Relaxed structures: Cmcm Fe3Al2Si4(010) on Fm-3m Au(110)

2 cells of Fe3Al2Si4(010) on 6 of Au(110), with [100] along [1-1-1]; the film is strained by +1.1% and −1.7% in the plane and +0.6% along its normal. The learned potential PET-MAD placed the film on the substrate, for up to three pairs of terminations. DFT then relaxed up to 6 Å on each side of the interface, with the rest of the substrate held and the rest of the film rigid, and the same atoms of each slab alone.

The interface (16 Al, 48 Au, 24 Fe and 32 Si atoms), relaxed in r2SCAN+rVV10:
120
Lattice="5.8147 4.1116 0 -5.8147 8.2232 0 0 0 35.84" pbc="T T F"
Au -1.448 2.052 6.568
Au 1.46 2.052 6.568
Au -4.355 6.164 6.568
Au -1.448 6.164 6.568
Au 1.46 6.164 6.568
Au -1.448 10.275 6.568
Au -2.903 4.108 7.827
Au 0.005 4.108 7.827
Au 2.912 4.108 7.827
Au -5.81 8.22 7.827
Au -2.903 8.219 7.827
Au 0.005 8.22 7.827
Au -1.45 2.054 9.411
Au 1.458 2.054 9.411
Au -4.357 6.166 9.411
Au -1.45 6.166 9.411
Au 1.458 6.166 9.411
Au -1.45 10.278 9.411
Au 0.002 0.001 10.825
Au -2.906 4.112 10.825
Au 0.002 4.112 10.825
Au 2.909 4.112 10.825
Au -2.906 8.224 10.825
Au 0.001 8.224 10.825
Au -1.45 2.05 12.227
Au 1.437 10.273 12.154
Au 1.495 2.084 12.27
Au -1.462 6.139 12.279
Au 1.494 6.182 12.304
Au -1.463 10.28 12.33
Au 5.785 4.121 13.725
Au 0.11 4.192 13.688
Au -0.048 8.072 13.839
Au -2.868 8.208 13.762
Au 2.849 8.166 13.784
Au 2.964 4.21 13.977
Au 1.385 10.246 14.854
Au -1.27 2.26 14.99
Au 1.553 2.014 15.101
Au -1.552 6.038 15.216
Au -1.453 10.215 15.274
Au 1.317 6.084 15.452
Au 0.255 11.879 16.704
Au 0.197 3.628 16.887
Au -0.223 7.889 16.892
Au -3.393 5.009 17.026
Au 3.375 5.095 16.96
Au -3.113 9.016 17.243
Al 1.009 5.712 18.167
Si -2.229 6.976 18.24
Al 2.554 3.164 18.296
Al -1.926 3.458 18.342
Si 0.121 9.917 18.263
Al -0.252 1.321 18.361
Fe -4.672 7.565 19.512
Fe 0.355 3.43 19.569
Fe -3.317 5.393 19.604
Fe 3.264 5.4 19.569
Fe -0.329 7.511 19.58
Fe -1.852 9.528 19.594
Si 4.619 3.502 19.88
Si -0.978 5.312 19.915
Si 1.937 7.283 19.943
Si 1.686 1.529 19.966
Si -2.54 7.481 20.597
Si 0.347 9.569 20.618
Si -1.097 2.356 20.88
Si 1.814 4.41 20.916
Si -2.625 4.515 21.601
Si 0.278 6.584 21.612
Si -5.37 8.395 21.581
Si -2.465 10.465 21.611
Fe 1.067 2.366 22.004
Fe -0.373 4.424 21.99
Fe 4.011 4.393 21.977
Fe 2.552 6.445 22
Fe -4.003 6.474 21.988
Fe -1.095 8.516 22.004
Al -1.735 6.339 23.116
Al 1.176 8.401 23.118
Al -3.368 8.645 23.116
Al -0.452 10.704 23.116
Si -1.095 2.354 23.244
Si 1.815 4.41 23.256
Si -4.003 6.464 24.364
Si -1.096 8.52 24.364
Al 1.181 2.22 24.5
Al 4.089 4.275 24.5
Al -0.462 4.544 24.498
Al 2.445 6.6 24.498
Fe -1.095 2.355 25.586
Fe 1.813 4.411 25.586
Fe -1.816 6.465 25.633
Fe -3.278 8.524 25.636
Fe 1.092 8.52 25.633
Fe -0.371 10.58 25.636
Si 0.269 0.425 26.012
Si 3.176 2.481 26.012
Si -2.458 4.286 26.008
Si 0.449 6.342 26.008
Si -4 6.466 26.689
Si -1.093 8.522 26.689
Si 0.36 3.379 26.947
Si 3.268 5.435 26.947
Si -1.181 5.561 27.725
Si 1.726 7.617 27.725
Si -3.914 9.426 27.727
Si -1.006 11.482 27.727
Fe -0.372 1.333 28.033
Fe -1.819 3.373 28.027
Fe 2.535 3.388 28.033
Fe 1.088 5.429 28.027
Fe -2.545 7.495 28.063
Fe 0.362 9.55 28.063
Al -3.211 5.346 29.128
Al -0.303 7.402 29.128
Al -4.793 7.583 29.13
Al -1.885 9.638 29.13
Si 0.353 3.397 29.268
Si 3.261 5.453 29.268

The strained slab of Cmcm Fe3Al2Si4(010) alone (16 Al, 24 Fe and 32 Si atoms), relaxed in r2SCAN+rVV10:
72
Lattice="5.8147 4.1116 0 -5.8147 8.2232 0 0 0 24" pbc="T T F"
Si -2.275 7.116 6.509
Si 0.086 9.944 6.511
Al 2.609 3.297 6.65
Al -1.887 3.487 6.65
Al 1.016 5.541 6.649
Al -0.303 1.239 6.65
Fe 0.338 3.422 7.678
Fe -3.355 5.375 7.71
Fe 3.287 5.415 7.678
Fe -4.65 7.575 7.71
Fe -0.273 7.554 7.71
Fe -1.916 9.507 7.71
Si 4.674 3.455 8.041
Si -1.049 5.382 8.041
Si 1.676 1.528 8.081
Si 1.948 7.31 8.081
Si -2.544 7.497 8.84
Si 0.355 9.564 8.842
Si -1.095 2.363 9.081
Si 1.812 4.419 9.082
Si -2.649 4.54 9.753
Si 0.278 6.609 9.754
Si -5.356 8.409 9.754
Si -2.468 10.451 9.754
Fe -0.387 4.445 10.112
Fe 4.012 4.393 10.113
Fe 1.067 2.39 10.152
Fe 2.559 6.448 10.151
Fe -4.002 6.475 10.194
Fe -1.095 8.53 10.194
Al -1.727 6.341 11.281
Al 1.178 8.401 11.297
Al -3.368 8.66 11.298
Al -0.463 10.719 11.282
Si -1.094 2.362 11.416
Si 1.814 4.418 11.417
Si -4.003 6.473 12.53
Si -1.096 8.529 12.53
Al 1.181 2.229 12.666
Al 4.089 4.284 12.666
Al -0.462 4.553 12.664
Al 2.446 6.609 12.664
Fe -1.094 2.364 13.752
Fe 1.813 4.42 13.752
Fe -1.816 6.473 13.798
Fe -3.278 8.533 13.801
Fe 1.092 8.529 13.798
Fe -0.371 10.589 13.801
Si 0.269 0.434 14.177
Si 3.176 2.49 14.177
Si -2.458 4.295 14.174
Si 0.449 6.351 14.174
Si -4 6.475 14.855
Si -1.093 8.531 14.855
Si 0.36 3.388 15.113
Si 3.268 5.444 15.113
Si -1.181 5.57 15.891
Si 1.727 7.626 15.891
Si -3.913 9.435 15.892
Si -1.006 11.491 15.892
Fe -0.372 1.342 16.199
Fe -1.819 3.382 16.193
Fe 2.536 3.397 16.199
Fe 1.088 5.438 16.193
Fe -2.545 7.504 16.228
Fe 0.362 9.559 16.228
Al -3.21 5.355 17.293
Al -0.303 7.411 17.293
Al -4.793 7.592 17.295
Al -1.885 9.647 17.295
Si 0.353 3.406 17.434
Si 3.261 5.462 17.434

The interface (16 Al, 48 Au, 24 Fe and 32 Si atoms), relaxed in r2SCAN+rVV10:
120
Lattice="5.8147 4.1116 0 -5.8147 8.2232 0 0 0 38.4" pbc="T T F"
Au -1.448 2.052 7.442
Au 1.46 2.052 7.442
Au -4.355 6.164 7.442
Au -1.448 6.164 7.442
Au 1.46 6.164 7.442
Au -1.448 10.275 7.442
Au -2.903 4.108 8.701
Au 0.005 4.108 8.701
Au 2.912 4.108 8.701
Au -5.81 8.22 8.701
Au -2.903 8.219 8.701
Au 0.005 8.22 8.701
Au -1.45 2.054 10.285
Au 1.458 2.054 10.285
Au -4.357 6.166 10.285
Au -1.45 6.166 10.285
Au 1.458 6.166 10.285
Au -1.45 10.278 10.285
Au 0.002 0.001 11.699
Au -2.906 4.112 11.699
Au 0.002 4.112 11.699
Au 2.909 4.112 11.699
Au -2.906 8.224 11.699
Au 0.001 8.224 11.699
Au 1.494 2.042 13.128
Au 4.29 6.187 13.082
Au -4.375 6.187 13.157
Au -1.47 6.155 13.214
Au 1.444 6.205 13.18
Au -1.448 10.281 13.216
Au -0.026 4.082 14.479
Au 5.697 4.195 14.544
Au -2.842 8.19 14.606
Au 2.861 4.07 14.708
Au -0.01 8.2 14.659
Au -3.014 4.303 14.775
Au 4.222 6.244 15.847
Au 1.435 2.022 15.969
Au 1.203 6.069 16.034
Au -4.465 6.521 16.017
Au -1.479 9.984 16.252
Au -1.163 4.663 16.942
Au -2.169 7.267 17.384
Au -0.164 0.377 17.502
Au 0.699 8.523 17.538
Au 3.022 3.643 17.66
Au 2.874 6.31 18.202
Au 0.497 2.988 18.49
Al 0.069 6.329 18.552
Al -4.461 7.075 18.776
Al -1.576 9.311 18.808
Al -2.803 4.82 18.861
Fe 0.005 0.872 20.104
Fe 2.825 2.872 20.115
Fe 1.401 4.932 20.134
Fe -2.202 7.016 20.062
Fe 0.702 9.095 20.091
Fe -1.472 2.93 20.212
Si -3.542 8.884 20.433
Si -0.659 11.009 20.431
Si -0.878 5.121 20.521
Si 2.009 7.161 20.462
Si 3.605 4.955 20.9
Si 0.679 2.911 21.166
Si -3.669 6.014 21.414
Si -0.766 8.058 21.408
Si 0.786 5.871 22.137
Si -5.21 8.173 22.115
Si -2.297 10.214 22.114
Si -2.16 3.82 22.156
Fe -0.811 1.834 22.546
Fe 2.198 3.964 22.528
Fe -1.487 6.003 22.536
Fe -2.944 8.043 22.52
Fe 1.401 8.053 22.526
Fe -0.039 10.113 22.507
Al 1.5 1.763 23.622
Al 4.422 3.795 23.637
Al -0.116 4.04 23.629
Al 2.78 6.111 23.652
Si -3.673 5.987 23.769
Si -0.763 8.047 23.767
Si -0.763 1.875 24.904
Si 2.144 3.931 24.904
Al -1.385 5.853 25.033
Al 1.522 7.909 25.033
Al -3.049 8.174 25.032
Al -0.142 10.23 25.032
Fe 1.417 1.875 26.149
Fe 4.325 3.931 26.149
Fe -3.67 5.987 26.103
Fe -0.763 8.043 26.103
Fe -0.032 3.928 26.151
Fe 2.875 5.984 26.151
Si -2.298 4.051 26.535
Si 0.609 6.107 26.535
Si -5.043 7.922 26.533
Si -2.135 9.978 26.533
Si -0.762 1.871 27.253
Si 2.146 3.927 27.253
Si -2.214 7.009 27.457
Si 0.694 9.065 27.457
Si -0.665 4.822 28.237
Si 2.242 6.878 28.237
Si -3.768 9.203 28.235
Si -0.861 11.259 28.235
Fe -2.951 4.974 28.544
Fe -4.39 6.995 28.539
Fe -0.043 7.029 28.544
Fe -1.482 9.05 28.539
Fe 0.692 2.901 28.578
Fe 3.599 4.956 28.578
Al 0.082 0.674 29.809
Al 2.989 2.73 29.809
Al -1.613 3.077 29.816
Al 1.294 5.133 29.816
Si -2.224 7.03 29.775
Si 0.683 9.086 29.775
Si 0.691 2.904 30.947
Si 3.598 4.96 30.947

The strained slab of Cmcm Fe3Al2Si4(010) alone (16 Al, 24 Fe and 32 Si atoms), relaxed in r2SCAN+rVV10:
72
Lattice="5.8147 4.1116 0 -5.8147 8.2232 0 0 0 25.6" pbc="T T F"
Al -2.897 4.866 6.814
Al 0.011 6.922 6.814
Al -4.475 7.098 6.813
Al -1.568 9.154 6.813
Fe -0.031 0.814 7.903
Fe -1.525 2.927 7.903
Fe 2.876 2.87 7.903
Fe 1.382 4.983 7.903
Fe -2.232 7.01 7.868
Fe 0.675 9.066 7.868
Si -0.869 5.083 8.226
Si 2.038 7.139 8.226
Si -3.595 8.937 8.226
Si -0.687 10.993 8.226
Si 0.675 2.898 8.758
Si 3.583 4.954 8.758
Si -3.686 5.982 9.243
Si -0.778 8.038 9.243
Si -2.136 3.791 9.91
Si 0.772 5.847 9.91
Si -5.236 8.173 9.91
Si -2.328 10.229 9.91
Fe -0.778 1.871 10.329
Fe 2.129 3.926 10.329
Fe -1.503 5.981 10.302
Fe -2.961 8.039 10.302
Fe 1.405 8.036 10.302
Fe -0.054 10.095 10.302
Al 1.484 1.755 11.416
Al 4.392 3.81 11.416
Al -0.134 4.043 11.416
Al 2.774 6.098 11.416
Si -3.686 5.982 11.573
Si -0.778 8.038 11.573
Si -0.779 1.871 12.691
Si 2.129 3.927 12.691
Al -1.4 5.85 12.82
Al 1.507 7.906 12.82
Al -3.065 8.17 12.819
Al -0.157 10.226 12.819
Fe 1.402 1.871 13.936
Fe -0.048 3.924 13.938
Fe 4.309 3.927 13.936
Fe -3.685 5.983 13.89
Fe 2.86 5.98 13.938
Fe -0.778 8.039 13.89
Si -2.313 4.047 14.322
Si 0.594 6.103 14.322
Si -5.058 7.918 14.32
Si -2.151 9.974 14.32
Si -0.777 1.867 15.04
Si 2.13 3.923 15.04
Si -2.229 7.006 15.244
Si 0.678 9.062 15.244
Si -0.68 4.819 16.024
Si 2.227 6.874 16.024
Si -3.783 9.199 16.022
Si -0.876 11.255 16.022
Fe -2.966 4.97 16.331
Fe -4.405 6.991 16.326
Fe -0.059 7.026 16.331
Fe -1.498 9.047 16.326
Fe 0.676 2.897 16.365
Fe 3.584 4.953 16.365
Al 0.066 0.67 17.596
Al 2.974 2.726 17.596
Al -1.629 3.073 17.603
Al 1.279 5.129 17.603
Si -2.24 7.027 17.562
Si 0.668 9.082 17.562
Si 0.675 2.9 18.734
Si 3.583 4.956 18.734

The interface (16 Al, 48 Au, 24 Fe and 32 Si atoms), relaxed in r2SCAN+rVV10:
120
Lattice="5.8147 4.1116 0 -5.8147 8.2232 0 0 0 36" pbc="T T F"
Au -1.448 2.052 6.541
Au 1.46 2.052 6.541
Au -4.355 6.164 6.541
Au -1.448 6.164 6.541
Au 1.46 6.164 6.541
Au -1.448 10.275 6.541
Au -2.903 4.108 7.8
Au 0.005 4.108 7.8
Au 2.912 4.108 7.8
Au -5.81 8.22 7.8
Au -2.903 8.219 7.8
Au 0.005 8.22 7.8
Au -1.45 2.054 9.384
Au 1.458 2.054 9.384
Au -4.357 6.166 9.384
Au -1.45 6.166 9.384
Au 1.458 6.166 9.384
Au -1.45 10.278 9.384
Au 0.002 0.001 10.798
Au -2.906 4.112 10.798
Au 0.002 4.112 10.798
Au 2.909 4.112 10.798
Au -2.906 8.224 10.798
Au 0.001 8.224 10.798
Au 1.478 6.134 12.232
Au -1.464 10.311 12.248
Au 1.412 10.297 12.219
Au 1.452 2.054 12.305
Au -1.43 6.128 12.263
Au 4.357 6.155 12.356
Au -2.919 8.219 13.61
Au 2.852 8.241 13.633
Au 0.096 4.059 13.705
Au -0.023 8.181 13.691
Au 0.002 0.123 13.785
Au 2.908 4.049 13.848
Au -4.327 6.207 15.037
Au 1.448 6.165 15.061
Au -1.392 10.201 15.068
Au -1.459 6.097 15.216
Au -1.478 3.106 15.686
Au 1.334 2.736 16.102
Au 4.326 4.544 16.224
Au -3.003 8.296 16.383
Au 0.161 8.405 16.662
Au -0.047 4.905 17.328
Si 0.613 0.608 17.443
Si -2.278 10.622 17.395
Au 2.447 6.452 17.514
Au -3.295 5.818 17.642
Al 0.052 10.456 18.611
Al 1.207 2.8 18.718
Si -2.011 4.102 18.715
Si 0.227 7.027 18.657
Al 4.077 4.744 18.757
Al -2.922 8.495 18.85
Fe 0.559 0.509 19.807
Fe 3.539 2.504 19.805
Fe -0.084 4.606 19.986
Fe -1.679 6.594 19.99
Fe 1.389 8.731 19.978
Fe 2.754 6.605 20.073
Si -0.775 2.407 20.341
Si -0.909 8.788 20.313
Si 2.182 4.413 20.363
Si -3.938 6.817 20.356
Si 0.581 6.652 21.009
Si -2.304 4.566 21.071
Si 2.049 1.503 21.247
Si 4.961 3.548 21.268
Si 0.521 3.666 22.015
Si 3.437 5.696 22.041
Si -2.25 7.55 22.001
Si 0.684 9.599 22.013
Fe -1.579 9.713 22.334
Fe -0.119 1.496 22.36
Fe 2.797 3.506 22.37
Fe -0.847 5.611 22.398
Fe -4.525 7.692 22.379
Fe 2.033 7.657 22.413
Al -1.491 3.419 23.527
Al 1.414 5.472 23.533
Al -3.131 5.738 23.527
Al -0.236 7.795 23.521
Si 2.048 1.492 23.659
Si 4.955 3.548 23.659
Si -0.861 5.604 24.737
Si 2.047 7.66 24.737
Al -0.216 1.611 24.91
Al 2.691 3.667 24.91
Al -4.41 7.545 24.907
Al -1.503 9.601 24.907
Fe 2.048 1.493 25.986
Fe -1.583 3.543 26.003
Fe 4.955 3.549 25.986
Fe -3.04 5.612 26
Fe 1.325 5.599 26.003
Fe -0.133 7.668 26
Si 0.696 3.406 26.407
Si 3.603 5.461 26.407
Si -2.409 7.802 26.402
Si 0.498 9.858 26.402
Si -0.856 5.605 27.05
Si 2.051 7.661 27.05
Si 0.594 0.465 27.626
Si 3.501 2.521 27.626
Si -0.946 2.645 28.099
Si 1.961 4.701 28.099
Si -3.678 6.512 28.093
Si -0.77 8.568 28.093
Fe 1.286 2.57 28.414
Fe -2.31 4.58 28.411
Fe 4.194 4.626 28.414
Fe 0.597 6.636 28.411
Fe -3.003 8.637 28.409
Fe -0.095 10.693 28.409
Al -0.079 4.502 29.474
Al 2.828 6.557 29.474
Al -1.641 6.715 29.47
Al 1.266 8.77 29.47

The strained slab of Cmcm Fe3Al2Si4(010) alone (16 Al, 24 Fe and 32 Si atoms), relaxed in r2SCAN+rVV10:
72
Lattice="5.8147 4.1116 0 -5.8147 8.2232 0 0 0 25.6" pbc="T T F"
Si 0.553 0.508 6.737
Si -2.275 10.676 6.737
Al 1.251 2.639 7.949
Al 4.127 4.672 7.95
Al -2.973 8.545 7.95
Al -0.034 10.623 7.949
Si -1.999 4.117 8.101
Si 0.277 7.067 8.101
Fe -0.037 4.627 9.191
Fe 2.681 6.549 9.191
Fe -1.685 6.557 9.191
Fe 1.412 8.747 9.191
Fe 0.56 0.499 9.262
Fe -2.282 10.685 9.262
Si -0.778 2.391 9.525
Si -0.944 8.793 9.525
Si 2.212 4.329 9.551
Si -3.935 6.855 9.551
Si -2.328 4.582 10.373
Si 0.605 6.602 10.373
Si 2.046 1.481 10.553
Si 4.953 3.536 10.553
Si 0.515 3.673 11.236
Si 3.396 5.711 11.236
Si -2.237 7.51 11.236
Si 0.696 9.585 11.236
Fe -0.161 1.517 11.621
Fe -1.562 9.667 11.621
Fe 2.791 3.511 11.656
Fe -0.861 5.592 11.683
Fe 2.046 7.648 11.683
Fe -4.513 7.674 11.655
Al -1.481 3.383 12.781
Al 1.427 5.439 12.798
Al -3.149 5.744 12.798
Al -0.242 7.8 12.78
Si 2.046 1.48 12.93
Si 4.954 3.535 12.93
Si -0.862 5.591 14.008
Si 2.045 7.647 14.008
Al -0.218 1.598 14.181
Al 2.69 3.654 14.181
Al -4.411 7.532 14.178
Al -1.504 9.588 14.178
Fe 2.047 1.48 15.257
Fe -1.584 3.53 15.274
Fe 4.954 3.536 15.257
Fe -3.042 5.599 15.271
Fe 1.323 5.586 15.274
Fe -0.134 7.655 15.271
Si 0.695 3.393 15.678
Si 3.602 5.449 15.678
Si -2.411 7.789 15.673
Si 0.496 9.845 15.673
Si -0.857 5.592 16.321
Si 2.05 7.648 16.321
Si 0.593 0.453 16.897
Si 3.5 2.508 16.897
Si -0.947 2.632 17.37
Si 1.96 4.688 17.37
Si -3.679 6.499 17.364
Si -0.772 8.555 17.364
Fe 1.285 2.558 17.685
Fe -2.312 4.568 17.682
Fe 4.192 4.613 17.685
Fe 0.596 6.623 17.682
Fe -3.004 8.624 17.68
Fe -0.097 10.68 17.68
Al -0.081 4.489 18.745
Al 2.827 6.545 18.745
Al -1.642 6.702 18.741
Al 1.265 8.758 18.741
